Relaxed point defects in GaSe2H (Cc)

Each is one defect in a periodic cell, named by the atoms that it adds and removes. Nearby atoms may have rearranged, and its site needn't be the most stable one. Unless it was free, the lattice is the bulk crystal's, which may come from another functional.

One Se vacancy (Ga12H12Se23, charge +2), loosely relaxed in r2SCAN:
47
Lattice="-3.9083 8.2886 -5.2561 -0.2044 0 10.6593 8.0211 8.2886 -0.1471" pbc="T T T"
Se 2.093 11.342 -4.001
Se -1.997 7.235 -3.819
Ga 1.935 9.35 -2.794
Ga -1.907 5.213 -2.566
H 3.136 12.787 -2.459
H -0.921 8.724 -2.34
Se 3.936 9.341 -1.376
Se 3.982 13.418 -1.384
Se 0.053 5.207 -1.262
Se -0.044 9.324 -1.286
H 3.302 8.49 -0.293
Ga 0.017 7.188 0.013
Ga 3.921 11.418 0.022
H 1.036 12.13 0.165
H 1.086 3.748 0.294
H -2.956 7.816 0.376
Se 5.987 11.215 1.141
Se 1.976 3.14 1.345
Se 1.813 11.433 1.272
Se -2.042 7.265 1.42
Se 1.969 7.251 1.357
Ga 2.052 5.245 2.638
Ga 1.88 13.557 2.609
Ga -1.983 9.418 2.669
H 2.963 8.599 2.79
H -0.867 4.507 2.893
Ga 5.765 9.819 2.958
Se 4.048 5.305 3.885
Se -0.085 5.16 3.986
Se -0.071 9.34 4.044
Se 3.636 9.324 3.968
Se 3.784 13.269 4.018
Se -0.207 1.077 4.076
Ga 4.438 15.289 4.874
Ga -0.031 3.073 5.343
Ga 3.896 7.188 5.292
Ga -0.073 11.321 5.326
H 0.931 7.835 5.558
H 4.959 11.884 5.667
Se 1.925 3.098 6.636
Se 1.778 7.203 6.635
Se 5.885 7.235 6.574
Se 5.936 11.383 6.677
H 6.961 8.54 8.088
H 2.876 4.516 8.23
Se -0.197 0.873 9.321
Se 3.746 5.155 9.281

One Se vacancy (Ga12H12Se23, charge -2), loosely relaxed in r2SCAN:
47
Lattice="-3.9083 8.2886 -5.2561 -0.2044 0 10.6593 8.0211 8.2886 -0.1471" pbc="T T T"
Se 2.003 11.437 -3.959
Se -2.161 7.252 -3.866
Ga 2.047 9.441 -2.713
Ga -2.044 5.224 -2.649
H -0.937 8.684 -2.41
H 3.036 12.847 -2.379
Se 3.957 9.407 -1.359
Se -0.075 5.261 -1.313
Se -0.092 9.328 -1.346
Se 3.933 13.457 -1.341
Ga -0.044 7.214 -0.015
H 4.988 7.842 0.048
Ga 4.078 11.349 0.008
H 0.983 3.805 0.249
H 1.044 12.06 0.228
H -2.864 8.243 0.271
Se 5.744 7.003 1.026
Se 1.883 3.217 1.299
Se 1.9 7.265 1.295
Se -2.181 7.431 1.313
Se 1.892 11.428 1.291
Se 5.963 11.275 1.35
Ga 1.9 13.531 2.634
Ga 1.852 5.328 2.663
Ga 6.511 9.156 2.788
Ga -2.046 9.489 2.79
H -1.004 4.52 2.904
H 3.1 8.729 2.901
Se 3.974 13.513 3.785
Se -0.144 5.083 4.012
Se 3.832 5.287 3.967
Se 3.895 9.317 4.011
Se -0.139 9.338 4.163
Ga -0.061 2.539 5.095
Ga 3.744 15.374 5.23
Ga 3.845 7.269 5.26
Ga -0.118 11.405 5.317
H 4.941 12.054 5.49
H 0.864 7.865 5.678
Se 5.814 7.237 6.586
Se 5.778 11.468 6.581
Se 1.784 7.29 6.719
Se 1.832 3.18 6.812
H 2.816 4.206 8.025
H 6.906 8.698 8.104
Se 3.683 5.106 9.156
Se -0.285 0.974 9.368

One Se vacancy (Ga12H12Se23, charge -1, atomic moments summing to 0.7 μB), loosely relaxed in r2SCAN:
47
Lattice="-3.9083 8.2886 -5.2561 -0.2044 0 10.6593 8.0211 8.2886 -0.1471" pbc="T T T"
Se 1.968 11.395 -3.997
Se -1.999 7.226 -3.912
Ga -1.982 5.21 -2.666
Ga 2.046 9.422 -2.689
H 3.074 12.829 -2.484
H -0.909 8.631 -2.389
Se 3.934 13.465 -1.426
Se -0.021 5.19 -1.333
Se -0.063 9.273 -1.317
Se 3.973 9.367 -1.332
Ga 4.014 11.367 -0.062
Ga 0.003 7.142 -0.017
H -2.857 8.045 0.199
H 0.98 3.741 0.272
H 1.021 12.065 0.257
H 5.083 8.002 0.392
Se 1.875 3.122 1.312
Se 1.951 7.181 1.291
Se -2.165 7.299 1.294
Se 1.901 11.459 1.317
Se 5.937 11.463 1.288
Se 5.985 7.346 1.382
Ga 1.899 13.567 2.638
Ga 1.897 5.248 2.654
Ga -2.089 9.404 2.694
H 3.123 8.681 2.821
H -1.029 4.641 2.92
Ga 6.285 9.611 2.898
Se -0.128 5.082 4.038
Se 3.87 5.247 3.965
Se -0.148 9.301 4.039
Se 3.81 9.348 3.974
Se 3.847 13.538 3.962
Ga -0.233 2.631 5.043
Ga 3.852 7.25 5.233
Ga -0.158 11.305 5.292
Ga 3.82 15.495 5.308
H 4.86 12.018 5.532
H 0.894 7.876 5.638
Se 1.728 3.01 6.577
Se 5.815 7.252 6.57
Se 5.767 11.421 6.563
Se 1.792 7.286 6.688
H 2.877 4.251 8.03
H 6.879 8.66 8.143
Se 3.628 5.053 9.122
Se -0.279 1.009 9.344

One Ga vacancy (Ga11H12Se24, charge -3), loosely relaxed in r2SCAN:
47
Lattice="-3.9083 8.2886 -5.2561 -0.2044 0 10.6593 8.0211 8.2886 -0.1471" pbc="T T T"
Se -2.005 7.251 -3.872
Ga -1.981 5.226 -2.687
Ga 2.044 9.5 -2.629
H 3.063 12.709 -2.477
H -0.698 10.005 -2.219
Se 4.078 9.418 -1.37
Se 3.932 13.41 -1.434
Se -0.132 5.232 -1.252
Se 0.134 9.178 -1.29
H -0.205 3.755 -1.087
Ga 4.012 11.348 -0.026
H 5.075 7.97 0.165
H 1.035 12.081 0.256
Se 5.918 7.319 1.233
H -3.373 7.363 1.188
Se 1.945 3.089 1.327
Se 1.782 7.058 1.318
Se 1.895 11.433 1.33
Se 5.95 11.403 1.308
Se -1.912 7.31 1.443
H 2.553 7.916 2.282
Ga 2.098 5.099 2.592
Ga 1.92 13.536 2.642
Ga -1.993 9.293 2.718
Ga 5.884 9.439 2.671
H -0.916 4.62 3.026
Se 3.819 9.305 3.861
Se 3.889 13.507 3.948
Se 3.978 5.22 4.04
Se -0.12 1.015 4.052
Se 0.004 5.107 4.098
Se -0.056 9.428 4.079
Ga 3.973 7.317 5.169
Ga -0.069 2.976 5.333
Ga 3.901 15.448 5.293
H 4.941 12.022 5.429
Ga -0.155 11.346 5.475
H 1.016 7.953 5.621
Se 5.791 11.412 6.507
Se 5.876 7.235 6.625
Se 1.945 7.368 6.645
Se 1.96 11.382 6.586
Se 1.806 3.049 6.748
H 2.884 4.489 8.248
H 6.964 8.665 8.186
Se 3.758 5.158 9.276
Se -0.194 0.993 9.397

One Ga vacancy (Ga11H12Se24, charge -2, atomic moments summing to 0.6 μB), loosely relaxed in r2SCAN:
47
Lattice="-3.9083 8.2886 -5.2561 -0.2044 0 10.6593 8.0211 8.2886 -0.1471" pbc="T T T"
Se -1.964 7.244 -3.881
Ga -1.964 5.218 -2.689
Ga 2.055 9.477 -2.646
H 3.083 12.727 -2.459
H -0.747 9.994 -2.299
Se 4.06 9.398 -1.361
Se 3.963 13.408 -1.423
Se -0.08 5.206 -1.293
Se 0.102 9.274 -1.29
H -0.28 3.77 -0.959
Ga 4.025 11.336 -0.025
H 5.094 7.938 0.171
H 1.058 12.087 0.265
Se 5.935 7.288 1.24
H -3.529 7.417 1.225
Se 1.953 3.086 1.314
Se 1.734 7.051 1.312
Se 1.921 11.448 1.339
Se 5.97 11.376 1.306
Se -2.056 7.336 1.428
H 2.512 7.915 2.26
Ga 2.102 5.1 2.586
Ga 1.962 13.557 2.626
Ga 5.885 9.416 2.673
Ga -2.042 9.316 2.792
H -0.9 4.572 3.019
Se 3.822 9.307 3.855
Se 3.964 13.559 3.898
Se -0.076 1.008 4.023
Se 3.976 5.223 4.037
Se 0.007 5.087 4.092
Se -0.059 9.402 4.069
Ga 3.965 7.319 5.156
Ga -0.079 2.964 5.342
Ga 3.92 15.472 5.315
H 4.974 11.988 5.41
Ga -0.139 11.331 5.459
H 0.998 7.933 5.623
Se 5.792 11.389 6.51
Se 5.866 7.269 6.624
Se 1.93 7.357 6.648
Se 1.958 11.384 6.592
Se 1.846 3 6.707
H 2.963 4.523 8.231
H 6.939 8.691 8.224
Se 3.813 5.167 9.285
Se -0.224 1.03 9.437

One H vacancy (Ga12H11Se24, charge -1), loosely relaxed in r2SCAN:
47
Lattice="-3.9083 8.2886 -5.2561 -0.2044 0 10.6593 8.0211 8.2886 -0.1471" pbc="T T T"
Se 2.022 11.4 -4.001
Ga 2.032 9.432 -2.69
Ga -1.982 5.272 -2.628
H -0.947 8.6 -2.43
H 3.077 12.86 -2.441
Se -0.11 9.288 -1.368
Se 3.964 13.429 -1.372
Se -0.029 5.23 -1.29
Se 3.902 9.284 -1.288
Ga 4.023 11.298 -0.077
Ga -0.037 7.208 0.004
H 1.008 3.773 0.24
H -2.992 7.955 0.301
H 1.039 12.053 0.283
Se 5.902 7.183 1.247
Se 1.875 3.144 1.3
Se 1.927 7.214 1.312
Se 5.954 11.319 1.278
Se 1.922 11.452 1.337
Se -2.139 7.309 1.371
Ga 5.985 9.228 2.44
Ga 1.897 5.255 2.633
Ga -2.116 9.409 2.724
Ga 1.956 13.56 2.668
H -1.052 4.463 2.921
H 3.009 8.644 2.863
Se 3.898 9.272 3.898
Se -0.124 1.075 4.027
Se -0.209 5.137 3.982
Se 3.842 5.205 3.971
Se -0.132 9.401 4.018
Se 3.928 13.559 3.955
Ga 3.893 7.195 5.247
Ga -0.14 3.031 5.329
Ga -0.132 11.365 5.335
Ga 3.792 15.471 5.386
H 4.926 12.08 5.496
H 0.933 7.93 5.559
Se 5.843 7.223 6.579
Se 1.793 7.316 6.627
Se 5.782 11.44 6.564
Se 1.811 3.091 6.664
Se -2.125 7.199 6.676
H 2.921 4.523 8.201
H 6.893 8.649 8.168
Se 3.742 5.191 9.274
Se -0.269 1.004 9.366

One interstitial Se atom (Ga12H12Se25, charge -2), loosely relaxed in r2SCAN:
49
Lattice="-3.9083 8.2886 -5.2561 -0.2044 0 10.6593 8.0211 8.2886 -0.1471" pbc="T T T"
Se 2.031 11.407 -3.922
Se -1.98 7.207 -3.835
Ga 2.06 9.397 -2.695
Ga -1.842 5.25 -2.536
H 3.274 12.845 -2.49
H -0.9 8.683 -2.307
Se 4.001 9.417 -1.4
Se 4.082 13.443 -1.377
Se -0.032 9.36 -1.281
Se 0.106 5.333 -1.229
H 0.998 12.969 -0.355
Ga 3.797 11.325 -0.011
H 1.088 3.665 0.096
Ga 0.024 7.296 0.083
H 5.127 7.95 0.065
H -2.864 8.361 0.315
Se 5.954 11.143 0.952
Se 5.8 7.265 1.221
Se 1.882 3.162 1.26
Se -2.202 7.396 1.268
Se 1.813 11.475 1.261
Se 1.956 7.239 1.455
H -1.683 4.39 2.273
Ga 5.918 9.379 2.527
Ga 1.392 5.255 2.634
Ga 1.839 13.402 2.724
H 2.98 8.714 3.078
Ga -1.942 9.102 3.078
Se -1.02 5.346 3.303
Se 4.593 5.686 3.814
Se -0.18 1.289 4.003
Se 3.912 9.425 4.019
Se 3.775 13.289 4.135
Se 0.027 9.219 4.327
Ga -0.252 3.543 4.817
Se 1.922 4.459 4.775
Ga -0.089 11.41 5.336
Ga 4.184 7.365 5.419
Ga 3.862 15.263 5.402
H 1.1 7.745 5.683
H 4.92 11.995 5.751
Se 6.098 11.531 6.563
Se 2.03 7.26 6.767
Se 6.006 7.27 6.898
Se 1.502 2.814 7.273
H 2.5 3.726 8.027
H 6.982 8.533 8.33
Se 3.669 5.057 9.201
Se -0.161 0.78 9.606

One interstitial Se atom (Ga12H12Se25, charge -1, atomic moments summing to 0.7 μB), loosely relaxed in r2SCAN:
49
Lattice="-3.9083 8.2886 -5.2561 -0.2044 0 10.6593 8.0211 8.2886 -0.1471" pbc="T T T"
Se -1.917 7.171 -3.863
Se 2.073 11.405 -3.914
Ga 2.094 9.399 -2.677
Ga -1.871 5.249 -2.503
H 3.226 12.845 -2.512
H -0.852 8.593 -2.294
Se 4.04 9.435 -1.385
Se 4.013 13.476 -1.395
Se -0.001 9.312 -1.28
Se 0.061 5.279 -1.15
H 0.688 12.946 -0.562
H 5.153 7.951 0.023
Ga 3.783 11.351 -0.008
Ga 0.081 7.266 0.115
H 1.125 3.709 0.266
H -2.832 8.361 0.299
Se 5.959 11.202 0.961
Se 5.854 7.267 1.173
Se 1.783 11.451 1.237
Se 1.98 3.114 1.345
Se -2.176 7.403 1.268
Se 1.997 7.184 1.494
H -1.515 4.376 2.272
Ga 5.9 9.383 2.478
Ga 1.846 13.391 2.662
Ga 1.656 5.165 2.776
H 2.963 8.718 3.026
Ga -1.896 9.098 3.03
Se -0.84 5.329 3.341
Se 4.297 5.736 3.697
Se -0.199 1.272 3.965
Se 3.884 9.452 3.972
Se 3.847 13.348 4.019
Se 0.075 9.28 4.249
Ga -0.395 3.474 4.838
Se 1.83 4.192 5.14
Ga -0.031 11.437 5.337
Ga 4.103 7.429 5.404
Ga 3.921 15.268 5.368
H 1.057 7.827 5.651
H 4.863 12.031 5.714
Se 5.989 11.506 6.568
Se 1.978 7.289 6.731
Se 5.997 7.232 6.768
Se 1.375 2.949 7.467
H 2.491 3.827 8.135
H 7.018 8.555 8.278
Se 3.713 5.094 9.221
Se -0.132 0.808 9.551

One interstitial Ga atom (Ga13H12Se24, charge +3), loosely relaxed in r2SCAN:
49
Lattice="-3.9083 8.2886 -5.2561 -0.2044 0 10.6593 8.0211 8.2886 -0.1471" pbc="T T T"
Se 2.021 11.406 -3.959
H 1.386 12.221 -2.872
Ga 2.096 9.255 -2.658
Ga -2.022 5.239 -2.41
H -0.844 8.574 -2.414
Se 0.01 9.225 -1.359
Se 4.069 9.287 -1.407
Se 0.041 5.141 -1.272
Se 3.932 13.393 -1.101
H -3.658 8.6 -0.35
Ga 0.109 7.107 -0.015
Ga 3.977 11.179 -0.021
H 5.089 7.765 0.149
H 1.006 11.882 0.232
H 1.003 3.752 0.273
Ga 4.153 14.415 1.134
Se 5.988 7.131 1.176
Se -2.066 7.647 1.17
Se 5.987 11.26 1.226
Se 1.859 3.104 1.342
Se 1.825 11.243 1.321
Se 2.007 7.201 1.37
Ga 5.955 9.274 2.476
Ga 1.92 5.216 2.647
Ga 1.719 13.291 2.691
H 3.032 8.592 2.842
Ga -2.02 9.481 2.791
H -0.983 4.493 2.995
Se 3.966 13.537 3.553
Se -0.007 1.38 3.886
Se 3.903 5.06 3.948
Se 3.93 9.214 3.902
Se -0.18 5.224 4.031
Se -0.033 9.372 4.062
Ga 3.942 7.091 5.125
Ga 3.968 15.46 5.2
Ga -0.227 11.318 5.344
Ga -0.098 3.262 5.522
H 1.005 7.918 5.514
H 5.033 12.016 5.573
Se 1.869 7.25 6.562
Se 1.931 3.158 6.703
Se -2.17 7.083 6.749
Se 5.769 7.119 6.73
Se 5.811 11.406 6.68
H 2.776 4.47 8.234
H 6.973 8.832 8.201
Se 3.635 5.157 9.316
Se -0.174 1.062 9.432

One interstitial Ga atom (Ga13H12Se24, charge +1), loosely relaxed in r2SCAN:
49
Lattice="-3.9083 8.2886 -5.2561 -0.2044 0 10.6593 8.0211 8.2886 -0.1471" pbc="T T T"
Se 1.909 11.421 -3.863
Ga -1.887 5.3 -2.662
Ga 2.083 9.344 -2.664
H -0.883 8.669 -2.441
H 3.196 12.944 -2.417
Se -0.058 9.346 -1.361
Se 4.045 9.374 -1.372
Se 4.095 13.501 -1.367
Se 0.069 5.311 -1.317
Ga 4.062 11.35 -0.076
Ga -0.087 7.284 -0.031
H 1.099 12.112 0.023
H 0.952 3.873 0.202
H 5.162 7.859 0.197
H -2.967 7.979 0.331
Se 2.032 7.064 1.154
Se 6.072 7.269 1.227
Se 1.902 11.532 1.174
Se 1.774 3.144 1.255
Se 6.016 11.35 1.262
Se -2.094 7.346 1.4
H 2.414 8.099 2.215
Ga 1.976 13.653 2.497
Ga 6.005 9.375 2.584
Ga 1.887 5.15 2.694
Ga -2.049 9.493 2.672
H -1.037 4.461 2.905
Se 3.83 9.011 3.63
Se 3.974 13.647 3.825
Se 3.895 5.164 3.881
Se -0.031 1.109 4.026
Se -0.213 5.178 3.969
Se -0.135 9.396 4.07
Ga 2.484 11.192 4.185
Ga 3.917 7.167 5.173
Ga 3.995 15.587 5.218
Ga -0.063 3.075 5.328
Ga -0.236 11.392 5.355
H 5.076 12.122 5.459
H 0.963 7.911 5.582
Se 5.868 7.323 6.476
Se 1.922 3.156 6.608
Se 1.849 7.287 6.617
Se 5.86 11.469 6.553
Se -2.053 7.261 6.672
H 6.947 8.74 8.075
H 2.935 4.563 8.167
Se 3.805 5.196 9.224
Se -0.238 1.118 9.282

One interstitial Ga atom (Ga13H12Se24, charge +2, atomic moments summing to 0.6 μB), loosely relaxed in r2SCAN:
49
Lattice="-3.9083 8.2886 -5.2561 -0.2044 0 10.6593 8.0211 8.2886 -0.1471" pbc="T T T"
Se 1.928 11.428 -3.934
Ga 2.103 9.325 -2.659
Ga -1.869 5.252 -2.649
H -0.849 8.657 -2.531
H 3.222 12.983 -2.434
Se 0.127 5.279 -1.376
Se -0.062 9.334 -1.428
Se 4.093 9.422 -1.429
Se 4.105 13.519 -1.367
Ga -0.1 7.23 -0.106
Ga 4.071 11.369 -0.08
H 1.078 12.083 0.074
H 0.979 3.904 0.183
H 5.148 7.957 0.183
H -2.985 7.98 0.284
Se 1.825 3.205 1.239
Se 6.035 11.437 1.238
Se 1.898 11.463 1.183
Se -2.113 7.296 1.329
Se 1.902 7.283 1.296
Se 6.002 7.337 1.252
H 1.329 8.172 2.341
Ga 1.889 13.591 2.463
Ga 6.08 9.485 2.566
Ga 1.941 5.203 2.694
Ga -2.027 9.4 2.654
H -0.979 4.527 2.956
Se 3.891 9.149 3.666
Se 3.959 5.27 3.875
Se 3.863 13.491 3.857
Se 0.044 1.121 3.991
Se -0.127 5.188 4.023
Se -0.088 9.362 4.046
Ga 2.774 11.21 4.444
Ga 3.95 7.252 5.203
Ga 0.032 3.058 5.333
Ga -0.23 11.396 5.268
Ga 3.939 15.504 5.286
H 5.222 12.042 5.464
H 0.981 7.906 5.577
Se 5.92 7.286 6.492
Se 2 3.093 6.632
Se -2.06 7.171 6.627
Se 1.88 7.29 6.607
Se 5.96 11.405 6.585
H 2.867 4.517 8.132
H 6.954 8.648 8.079
Se 3.74 5.196 9.181
Se -0.201 0.99 9.289

One interstitial H atom (Ga12H13Se24, charge +1), loosely relaxed in r2SCAN:
49
Lattice="-3.9083 8.2886 -5.2561 -0.2044 0 10.6593 8.0211 8.2886 -0.1471" pbc="T T T"
Se -2.022 7.195 -3.935
Se 2.011 11.376 -3.948
Ga 1.955 9.384 -2.67
Ga -1.997 5.24 -2.623
H -0.99 8.624 -2.374
H 3.002 12.808 -2.389
Se 3.917 9.285 -1.353
Se 3.928 13.395 -1.35
Se -0.064 5.196 -1.283
Se -0.14 9.273 -1.312
Ga 3.98 11.268 -0.068
Ga -0.059 7.171 0.015
H 4.976 7.849 0.211
H 0.987 12.082 0.218
H 0.986 3.718 0.255
H 2.585 14.926 0.338
H -2.986 7.873 0.403
Se 1.834 3.088 1.33
Se 1.915 7.171 1.316
Se 5.858 7.235 1.263
Se 5.912 11.318 1.269
Se 1.819 11.395 1.275
Se -2.109 7.26 1.456
Ga 1.855 5.202 2.628
Ga 5.89 9.353 2.581
H 2.909 8.63 2.786
Ga -2.05 9.377 2.757
Ga 1.817 13.366 2.752
H -1.063 4.458 2.969
Se 3.844 5.21 3.943
Se 3.721 9.292 3.883
Se 3.855 13.542 3.898
Se -0.206 5.101 4.027
Se -0.069 9.374 4.045
Se -0.216 1.006 4.109
Ga 3.625 7.2 5.168
Ga 3.818 15.479 5.28
Ga -0.16 3.008 5.376
Ga -0.166 11.306 5.402
H 4.92 12.027 5.507
H 0.786 7.954 5.577
Se 5.618 7.185 6.644
Se 1.65 7.272 6.628
Se 5.752 11.411 6.592
Se 1.816 3.044 6.677
H 6.988 8.763 8.143
H 2.791 4.433 8.214
Se 3.628 5.126 9.279
Se -0.228 1.027 9.403

One interstitial H atom (Ga12H13Se24, charge -1), loosely relaxed in r2SCAN:
49
Lattice="-3.9083 8.2886 -5.2561 -0.2044 0 10.6593 8.0211 8.2886 -0.1471" pbc="T T T"
H 3.013 12.841 -2.96
Ga -2.108 5.375 -2.712
Ga 2.124 9.543 -2.575
H -0.832 8.679 -2.418
Se 3.651 13.697 -1.893
Se -0.234 5.221 -1.257
Se -0.053 9.311 -1.297
Se 4.026 9.85 -1.185
Ga -0.045 7.185 0.041
Ga 3.871 11.957 0.049
H 5.104 8.16 0.16
H 1.014 3.695 0.299
H 0.867 12.101 0.327
H -3.012 7.794 0.458
H 4.381 13.181 0.858
Se 5.853 7.259 1.121
Se 6.186 10.951 1.2
Se 1.936 7.168 1.314
Se 1.897 3.113 1.351
Se 1.751 11.443 1.354
Se -2.062 7.254 1.507
H -1.443 3.702 2.399
Ga 1.765 5.254 2.732
Ga 6.085 9.14 2.709
Ga -2.078 9.413 2.699
Ga 1.815 13.51 2.69
H 3.07 8.597 2.845
Se -0.285 5.09 3.93
Se 3.891 9.24 3.934
Se 3.814 5.227 3.962
Se -0.148 9.367 4.05
Se 3.807 13.48 3.967
Se -0.072 0.96 4.265
Ga 3.891 15.492 5.214
Ga -0.104 3.138 5.286
Ga 3.86 7.159 5.309
Ga -0.193 11.332 5.338
H 4.941 12.026 5.484
H 0.946 7.896 5.81
Se 1.847 11.307 6.517
Se 5.821 7.176 6.613
Se -2.116 7.294 6.58
Se 5.829 11.48 6.562
Se 1.836 3.097 6.669
Se 1.887 7.351 6.836
H 6.89 8.625 8.036
H 2.817 4.47 8.195
Se -0.313 1.003 9.262
Se 3.619 5.16 9.288

Se in place of one Ga atom (Ga11H12Se25, charge +1), loosely relaxed in r2SCAN:
48
Lattice="-3.9083 8.2886 -5.2561 -0.2044 0 10.6593 8.0211 8.2886 -0.1471" pbc="T T T"
Se -1.955 7.209 -3.943
Ga 2.093 9.521 -2.781
Ga -2.035 5.229 -2.685
H -0.782 8.801 -2.508
H 3.121 12.81 -2.478
Se 0.002 9.622 -1.528
Se 0.04 5.038 -1.389
Se 3.96 13.454 -1.394
Se 3.977 9.385 -1.35
Se -0.133 7.021 -0.094
Ga 3.999 11.346 -0.045
H 5.044 7.927 0.194
H 1.045 12.08 0.228
H 1.1 3.577 0.319
H -3.099 7.826 0.526
Se 1.835 6.974 1.161
Se 5.886 7.293 1.268
Se 5.96 11.401 1.279
Se 1.885 11.462 1.306
Se 1.998 3 1.358
Se -2.391 7.157 1.674
Ga 5.973 9.415 2.568
Ga 1.922 13.573 2.611
Ga 1.904 5.055 2.701
H 3.04 8.698 2.817
Ga -2.147 9.359 2.788
H -1.036 4.48 2.963
Se 3.914 5.306 3.887
Se 3.837 9.326 3.901
Se 3.872 13.553 3.95
Se -0.104 1.054 4.05
Se -0.168 5.122 4.023
Se -0.127 9.343 4.02
Ga 3.855 7.234 5.272
Ga -0.034 11.33 5.301
Ga 3.857 15.499 5.296
Ga -0.148 3.004 5.362
H 4.908 12.063 5.465
H 0.898 7.913 5.584
Se 1.989 11.448 6.508
Se 5.745 11.408 6.536
Se 5.817 7.272 6.586
Se 1.789 7.336 6.653
Se 1.756 3.068 6.753
H 2.89 4.549 8.215
H 6.831 8.716 8.194
Se 3.753 5.167 9.275
Se -0.335 1.048 9.414

Se in place of one H atom (Ga12H11Se25, charge +1), loosely relaxed in r2SCAN:
48
Lattice="-3.9083 8.2886 -5.2561 -0.2044 0 10.6593 8.0211 8.2886 -0.1471" pbc="T T T"
Se 1.99 11.424 -4.012
Se -2.028 7.313 -3.917
Ga 2.049 9.434 -2.777
Ga -1.967 5.333 -2.631
H 3.121 12.944 -2.412
H -0.824 8.752 -2.333
Se 4.196 9.736 -1.637
Se 3.965 13.616 -1.371
Se 0.02 5.227 -1.349
Se 0.055 9.311 -1.253
Ga -0.092 7.139 -0.003
Ga 4.026 11.554 0.001
H 1.049 12.065 0.228
H 0.996 3.771 0.267
H -3.036 7.962 0.288
Se 3.865 8.052 0.253
Se 1.845 3.09 1.306
Se -2.187 7.263 1.333
Se 5.937 7.364 1.3
Se 1.913 11.405 1.276
Se 6 11.411 1.264
Se 1.616 7.229 1.678
Ga 5.961 9.454 2.609
Ga 1.909 5.091 2.737
Ga -2.07 9.344 2.699
Ga 1.884 13.503 2.669
H -1.035 4.515 3.022
H 2.985 8.839 3.008
Se 3.924 5.218 3.946
Se -0.126 9.293 4.044
Se 3.913 9.354 4.049
Se 3.859 13.467 3.97
Se -0.093 1.106 4.058
Se -0.175 5.136 4.094
Ga 3.887 15.472 5.198
Ga 3.905 7.174 5.277
Ga -0.162 11.28 5.308
Ga -0.133 3.034 5.402
H 4.916 12.073 5.54
H 0.931 7.879 5.603
Se 1.881 3.013 6.63
Se 5.843 7.183 6.616
Se 5.785 11.479 6.62
Se 1.82 7.281 6.669
H 2.862 4.306 8.102
H 6.907 8.638 8.083
Se 3.651 5.033 9.178
Se -0.275 1.001 9.301

Se in place of one H atom (Ga12H11Se25, charge -1), loosely relaxed in r2SCAN:
48
Lattice="-3.9083 8.2886 -5.2561 -0.2044 0 10.6593 8.0211 8.2886 -0.1471" pbc="T T T"
Se 1.911 11.458 -4.022
Ga 1.854 9.459 -2.783
Ga -1.917 5.346 -2.643
H -1.001 8.511 -2.48
H 3.213 12.903 -2.209
Se 4.008 9.69 -1.793
Se -0.188 9.263 -1.398
Se 0.038 5.253 -1.325
Se 4.145 13.474 -1.199
Se 5.051 7.972 -0.104
Ga -0.042 7.202 0.013
Ga 4.115 11.298 0.003
H 0.958 3.78 0.213
H -2.992 7.976 0.334
H 1.138 11.94 0.267
Se 1.833 3.139 1.263
Se 1.935 7.216 1.3
Se -2.127 7.291 1.389
Se 6.045 11.189 1.351
Se 1.997 11.389 1.357
Se 6.217 6.878 1.916
Ga 1.865 5.244 2.608
Ga 5.994 9.168 2.636
Ga -2.091 9.406 2.72
Ga 1.888 13.564 2.696
H -1.076 4.403 2.921
H 3.019 8.618 2.854
Se -0.239 5.156 3.946
Se 3.845 9.255 3.941
Se 3.749 5.156 4.029
Se -0.097 9.397 3.992
Se 3.839 13.587 4.016
Se -0.069 1.101 4.149
Ga -0.084 3.111 5.348
Ga 3.832 7.16 5.273
Ga -0.192 11.388 5.264
Ga 3.614 15.514 5.408
H 0.885 7.923 5.509
H 4.974 12.104 5.513
Se 1.915 3.046 6.59
Se 5.81 7.185 6.552
Se -2.173 7.252 6.634
Se 1.714 7.312 6.613
Se 5.847 11.502 6.582
H 2.876 4.357 8.067
H 6.951 8.679 8.158
Se 3.606 5.146 9.135
Se -0.234 1.047 9.355

Se in place of one H atom (Ga12H11Se25, charge -3), loosely relaxed in r2SCAN:
48
Lattice="-3.9083 8.2886 -5.2561 -0.2044 0 10.6593 8.0211 8.2886 -0.1471" pbc="T T T"
Se 1.771 11.463 -4.038
Ga 1.773 9.377 -2.977
Ga -1.96 5.212 -2.621
H -1.078 8.484 -2.451
H 3.261 12.384 -2.493
Se 3.803 9.104 -2.001
Se -0.223 9.251 -1.432
Se 4.009 13.089 -1.418
Se 0.006 5.246 -1.295
Ga 4.136 10.769 -0.242
Ga -0.079 7.222 0.012
H 0.855 3.888 0.277
H -3.064 8.084 0.252
H 1.017 12.052 0.269
Se 5.146 8.829 0.793
Se 1.767 3.236 1.297
Se -2.255 7.335 1.298
Se 1.846 11.381 1.312
Se 1.836 7.296 1.361
Se 5.983 12.08 1.602
Se 6.388 6.655 1.905
Ga 5.959 9.958 2.644
Ga 1.933 13.458 2.615
Ga 1.845 5.331 2.721
H -1.352 4.575 2.838
Ga -2.228 9.354 2.772
H 3.128 8.933 3.022
Se 3.916 5.316 3.886
Se -0.122 1.191 4.042
Se 3.874 13.535 3.953
Se -0.247 9.405 4.054
Se 0.014 5.326 4.235
Se 3.856 9.478 4.193
Ga 0.014 3.202 5.28
Ga 3.881 7.237 5.262
H 0.879 7.765 5.317
Ga -0.324 11.444 5.259
H 5.026 12.081 5.485
Ga 3.768 15.28 5.584
Se 5.889 7.124 6.52
Se 1.661 7.253 6.477
Se 5.914 11.438 6.522
Se -2.021 7.108 6.642
Se 1.845 3.055 6.76
H 2.86 4.587 8.121
H 6.808 8.54 8.298
Se 3.676 5.252 9.206
Se -0.334 0.896 9.476
